Relaxed structures from a DFT study of a free-standing (-201) film of 6 cation layers cut from β (C2/m) Ga2O3; indexed on a 12.2 × 3.0 × 5.8 Å cell, at -2% biaxial strain, bare

They can include metastable forms, forms that only their symmetry keeps from distorting, and reference structures, such as a clean host or a free molecule. Many lattices were held, and may come from another functional. Learned potentials proposed many of the starting structures, and made any amorphous part.

A bulk crystal (Ga2O3), relaxed in r2SCAN+rVV10 with the lattice of the film's plane held:
{"group": "C2/m", "cell": {"a": 12.241, "b": 2.981, "c": 5.845, "beta": 105.77}, "sites": [["Ga", "4i", 0.0947, 0, 0.7922], ["Ga", "4i", 0.1577, 0.5, 0.3128], ["O", "4i", 0.0045, 0.5, 0.7449], ["O", "4i", 0.1687, 0, 0.1097], ["O", "4i", 0.1723, 0, 0.5589]]}

A film (12 Ga and 18 O atoms), relaxed in r2SCAN+rVV10:
30
Lattice="2.9812 0 0 1.4906 7.2239 0 0 0 27.1" pbc="T T F"
O 2.998 5.812 7.012
Ga 1.507 4.981 7.578
O 2.998 0.886 7.752
O 1.508 3.238 7.901
Ga 1.508 0.003 8.456
Ga 2.999 2.439 8.809
O 1.508 6.044 9.331
O 1.508 1.438 9.881
O 3 3.815 10.185
Ga 1.509 4.747 10.676
Ga 1.507 1.367 11.703
O 2.997 2.174 12.405
O 2.997 6.872 12.369
O 1.507 4.582 12.538
Ga 1.506 6.317 13.504
Ga 2.998 3.662 13.596
O 2.995 5.397 14.563
O 2.997 0.581 14.696
O 1.507 3.107 14.731
Ga 1.507 1.388 15.397
Ga 2.987 5.232 16.425
O 1.497 6.164 16.917
O 1.498 1.318 17.22
O 2.988 3.936 17.769
Ga 2.986 0.318 18.291
Ga 1.497 2.753 18.644
O 2.986 6.742 19.2
O 2.988 1.871 19.348
Ga 2.988 4.999 19.522
O 1.497 4.168 20.088
